Relaxed structures: KRb3Li4Te4

Biaxial strain was applied to KRb3Li4Te4 in the (001) plane. Positive strain is tensile. Indices refer to the conventional cell of the ordered crystal (Fmm2). On the tetragonal axes of the simpler crystal in which K and Rb aren't told apart, (001) is of the type {001}. The atoms and the rest of the lattice relaxed, so that the only stress is the imposed one.

KRb3Li4Te4 (I4mm), relaxed in LDA (GPAW):
{"group": "I4mm", "cell": {"a": 6.761, "c": 15.329}, "sites": [["K", "2a", 0, 0, 0.0877], ["Li", "8c", 0.2483, 0.2483, 0.7496], ["Rb", "2a", 0, 0, 0.5786], ["Rb", "4b", 0, 0.5, 0.4189], ["Te", "2a", 0, 0, 0.3425], ["Te", "2a", 0, 0, 0.8484], ["Te", "4b", 0, 0.5, 0.1533]]}

KRb3Li4Te4 (I4mm), relaxed in WC (SIESTA):
{"group": "I4mm", "cell": {"a": 6.912, "c": 15.698}, "sites": [["K", "2a", 0, 0, 0.9109], ["Li", "8c", 0.2484, 0.2484, 0.2504], ["Rb", "2a", 0, 0, 0.4197], ["Rb", "4b", 0, 0.5, 0.0824], ["Te", "2a", 0, 0, 0.1522], ["Te", "2a", 0, 0, 0.6571], ["Te", "4b", 0, 0.5, 0.3469]]}

KRb3Li4Te4 (I4mm), -0.5% biaxial strain in the (001) plane, relaxed in HSE06 (our DFT code):
{"group": "I4mm", "cell": {"a": 6.918, "c": 15.894}, "sites": [["K", "2a", 0, 0, 0.9109], ["Li", "8c", 0.2485, 0.2485, 0.2505], ["Rb", "2a", 0, 0, 0.4207], ["Rb", "4b", 0, 0.5, 0.0814], ["Te", "2a", 0, 0, 0.1541], ["Te", "2a", 0, 0, 0.6589], ["Te", "4b", 0, 0.5, 0.3454]]}

KRb3Li4Te4 (I4mm), -0.5% biaxial strain in the (001) plane, relaxed in PBEsol (our DFT code):
{"group": "I4mm", "cell": {"a": 6.841, "c": 15.706}, "sites": [["K", "2a", 0, 0, 0.088], ["Li", "8c", 0.2484, 0.2484, 0.7496], ["Rb", "2a", 0, 0, 0.5789], ["Rb", "4b", 0, 0.5, 0.4189], ["Te", "2a", 0, 0, 0.3421], ["Te", "2a", 0, 0, 0.8471], ["Te", "4b", 0, 0.5, 0.1539]]}

KRb3Li4Te4 (I4mm), -0.5% biaxial strain in the (001) plane, relaxed in r2SCAN (our DFT code):
{"group": "I4mm", "cell": {"a": 6.939, "c": 15.875}, "sites": [["K", "2a", 0, 0, 0.5883], ["Li", "8c", 0.2485, 0.2485, 0.2496], ["Rb", "2a", 0, 0, 0.0786], ["Rb", "4b", 0, 0.5, 0.419], ["Te", "2a", 0, 0, 0.3469], ["Te", "2a", 0, 0, 0.8416], ["Te", "4b", 0, 0.5, 0.1541]]}

KRb3Li4Te4 (I4mm), -0.5% biaxial strain in the (001) plane, relaxed in LDA (GPAW):
{"group": "I4mm", "cell": {"a": 6.725, "c": 15.406}, "sites": [["K", "2a", 0, 0, 0.9126], ["Li", "8c", 0.2482, 0.2482, 0.2504], ["Rb", "2a", 0, 0, 0.4222], ["Rb", "4b", 0, 0.5, 0.0804], ["Te", "2a", 0, 0, 0.1515], ["Te", "2a", 0, 0, 0.6573], ["Te", "4b", 0, 0.5, 0.347]]}

KRb3Li4Te4 (I4mm), -0.5% biaxial strain in the (001) plane, relaxed in WC (SIESTA):
{"group": "I4mm", "cell": {"a": 6.874, "c": 15.777}, "sites": [["K", "2a", 0, 0, 0.911], ["Li", "8c", 0.2482, 0.2482, 0.2504], ["Rb", "2a", 0, 0, 0.4204], ["Rb", "4b", 0, 0.5, 0.0818], ["Te", "2a", 0, 0, 0.152], ["Te", "2a", 0, 0, 0.657], ["Te", "4b", 0, 0.5, 0.3471]]}

KRb3Li4Te4 (I4mm), -1% biaxial strain in the (001) plane, relaxed in HSE06 (our DFT code):
{"group": "I4mm", "cell": {"a": 6.884, "c": 15.968}, "sites": [["K", "2a", 0, 0, 0.089], ["Li", "8c", 0.2484, 0.2484, 0.7495], ["Rb", "2a", 0, 0, 0.5788], ["Rb", "4b", 0, 0.5, 0.4191], ["Te", "2a", 0, 0, 0.3412], ["Te", "2a", 0, 0, 0.846], ["Te", "4b", 0, 0.5, 0.1544]]}

KRb3Li4Te4 (I4mm), -1% biaxial strain in the (001) plane, relaxed in PBEsol (our DFT code):
{"group": "I4mm", "cell": {"a": 6.807, "c": 15.78}, "sites": [["K", "2a", 0, 0, 0.0878], ["Li", "8c", 0.2484, 0.2484, 0.7496], ["Rb", "2a", 0, 0, 0.5782], ["Rb", "4b", 0, 0.5, 0.4195], ["Te", "2a", 0, 0, 0.3422], ["Te", "2a", 0, 0, 0.8472], ["Te", "4b", 0, 0.5, 0.1536]]}

KRb3Li4Te4 (I4mm), -1% biaxial strain in the (001) plane, relaxed in r2SCAN (our DFT code):
{"group": "I4mm", "cell": {"a": 6.904, "c": 15.948}, "sites": [["K", "2a", 0, 0, 0.9118], ["Li", "8c", 0.2484, 0.2484, 0.2504], ["Rb", "2a", 0, 0, 0.4221], ["Rb", "4b", 0, 0.5, 0.0804], ["Te", "2a", 0, 0, 0.153], ["Te", "2a", 0, 0, 0.6583], ["Te", "4b", 0, 0.5, 0.3461]]}

KRb3Li4Te4 (I4mm), -1% biaxial strain in the (001) plane, relaxed in LDA (GPAW):
{"group": "I4mm", "cell": {"a": 6.691, "c": 15.483}, "sites": [["K", "2a", 0, 0, 0.9129], ["Li", "8c", 0.2482, 0.2482, 0.2504], ["Rb", "2a", 0, 0, 0.4229], ["Rb", "4b", 0, 0.5, 0.0798], ["Te", "2a", 0, 0, 0.1514], ["Te", "2a", 0, 0, 0.6572], ["Te", "4b", 0, 0.5, 0.3472]]}

KRb3Li4Te4 (I4mm), -1% biaxial strain in the (001) plane, relaxed in WC (SIESTA):
{"group": "I4mm", "cell": {"a": 6.839, "c": 15.85}, "sites": [["K", "2a", 0, 0, 0.9111], ["Li", "8c", 0.2481, 0.2481, 0.2505], ["Rb", "2a", 0, 0, 0.4211], ["Rb", "4b", 0, 0.5, 0.0812], ["Te", "2a", 0, 0, 0.1519], ["Te", "2a", 0, 0, 0.6569], ["Te", "4b", 0, 0.5, 0.3474]]}

KRb3Li4Te4 (I4mm), -1.5% biaxial strain in the (001) plane, relaxed in HSE06 (our DFT code):
{"group": "I4mm", "cell": {"a": 6.849, "c": 16.045}, "sites": [["K", "2a", 0, 0, 0.9112], ["Li", "8c", 0.2483, 0.2483, 0.2505], ["Rb", "2a", 0, 0, 0.4218], ["Rb", "4b", 0, 0.5, 0.0804], ["Te", "2a", 0, 0, 0.154], ["Te", "2a", 0, 0, 0.6587], ["Te", "4b", 0, 0.5, 0.3458]]}

KRb3Li4Te4 (I4mm), -1.5% biaxial strain in the (001) plane, relaxed in PBEsol (our DFT code):
{"group": "I4mm", "cell": {"a": 6.772, "c": 15.859}, "sites": [["K", "2a", 0, 0, 0.5876], ["Li", "8c", 0.2483, 0.2483, 0.2496], ["Rb", "2a", 0, 0, 0.0776], ["Rb", "4b", 0, 0.5, 0.42], ["Te", "2a", 0, 0, 0.3472], ["Te", "2a", 0, 0, 0.8423], ["Te", "4b", 0, 0.5, 0.1534]]}

KRb3Li4Te4 (I4mm), -1.5% biaxial strain in the (001) plane, relaxed in r2SCAN (our DFT code):
{"group": "I4mm", "cell": {"a": 6.87, "c": 16.023}, "sites": [["K", "2a", 0, 0, 0.912], ["Li", "8c", 0.2484, 0.2484, 0.2505], ["Rb", "2a", 0, 0, 0.4227], ["Rb", "4b", 0, 0.5, 0.0799], ["Te", "2a", 0, 0, 0.1529], ["Te", "2a", 0, 0, 0.6582], ["Te", "4b", 0, 0.5, 0.3463]]}

KRb3Li4Te4 (I4mm), -1.5% biaxial strain in the (001) plane, relaxed in LDA (GPAW):
{"group": "I4mm", "cell": {"a": 6.657, "c": 15.561}, "sites": [["K", "2a", 0, 0, 0.9131], ["Li", "8c", 0.2481, 0.2481, 0.2504], ["Rb", "2a", 0, 0, 0.4236], ["Rb", "4b", 0, 0.5, 0.0791], ["Te", "2a", 0, 0, 0.1513], ["Te", "2a", 0, 0, 0.6571], ["Te", "4b", 0, 0.5, 0.3474]]}

KRb3Li4Te4 (I4mm), -1.5% biaxial strain in the (001) plane, relaxed in WC (SIESTA):
{"group": "I4mm", "cell": {"a": 6.805, "c": 15.928}, "sites": [["K", "2a", 0, 0, 0.5887], ["Li", "8c", 0.2481, 0.2481, 0.2495], ["Rb", "2a", 0, 0, 0.0785], ["Rb", "4b", 0, 0.5, 0.4193], ["Te", "2a", 0, 0, 0.3481], ["Te", "2a", 0, 0, 0.8433], ["Te", "4b", 0, 0.5, 0.1524]]}

KRb3Li4Te4 (I4mm), -1.5% biaxial strain in the (001) plane, other dimensions held, relaxed in HSE06 (our DFT code):
{"group": "I4mm", "cell": {"a": 6.849, "c": 15.818}, "sites": [["K", "2a", 0, 0, 0.9121], ["Li", "8c", 0.2484, 0.2484, 0.2504], ["Rb", "2a", 0, 0, 0.4217], ["Rb", "4b", 0, 0.5, 0.0805], ["Te", "2a", 0, 0, 0.1534], ["Te", "2a", 0, 0, 0.6585], ["Te", "4b", 0, 0.5, 0.3458]]}

KRb3Li4Te4 (I4mm), -1.5% biaxial strain in the (001) plane, other dimensions held, relaxed in PBEsol (our DFT code):
{"group": "I4mm", "cell": {"a": 6.772, "c": 15.635}, "sites": [["K", "2a", 0, 0, 0.587], ["Li", "8c", 0.2483, 0.2483, 0.2496], ["Rb", "2a", 0, 0, 0.0778], ["Rb", "4b", 0, 0.5, 0.4199], ["Te", "2a", 0, 0, 0.3478], ["Te", "2a", 0, 0, 0.8424], ["Te", "4b", 0, 0.5, 0.1535]]}

KRb3Li4Te4 (I4mm), -1.5% biaxial strain in the (001) plane, other dimensions held, relaxed in r2SCAN (our DFT code):
{"group": "I4mm", "cell": {"a": 6.87, "c": 15.794}, "sites": [["K", "2a", 0, 0, 0.9127], ["Li", "8c", 0.2484, 0.2484, 0.2504], ["Rb", "2a", 0, 0, 0.4225], ["Rb", "4b", 0, 0.5, 0.0801], ["Te", "2a", 0, 0, 0.1524], ["Te", "2a", 0, 0, 0.6581], ["Te", "4b", 0, 0.5, 0.3463]]}

KRb3Li4Te4 (I4mm), -1.5% biaxial strain in the (001) plane, other dimensions held, relaxed in LDA (GPAW):
{"group": "I4mm", "cell": {"a": 6.657, "c": 15.343}, "sites": [["K", "2a", 0, 0, 0.9135], ["Li", "8c", 0.2481, 0.2481, 0.2504], ["Rb", "2a", 0, 0, 0.4233], ["Rb", "4b", 0, 0.5, 0.0795], ["Te", "2a", 0, 0, 0.1509], ["Te", "2a", 0, 0, 0.6571], ["Te", "4b", 0, 0.5, 0.3473]]}

KRb3Li4Te4 (I4mm), -1.5% biaxial strain in the (001) plane, other dimensions held, relaxed in WC (SIESTA):
{"group": "I4mm", "cell": {"a": 6.805, "c": 15.716}, "sites": [["K", "2a", 0, 0, 0.588], ["Li", "8c", 0.2481, 0.2481, 0.2496], ["Rb", "2a", 0, 0, 0.0786], ["Rb", "4b", 0, 0.5, 0.4191], ["Te", "2a", 0, 0, 0.3488], ["Te", "2a", 0, 0, 0.8435], ["Te", "4b", 0, 0.5, 0.1524]]}
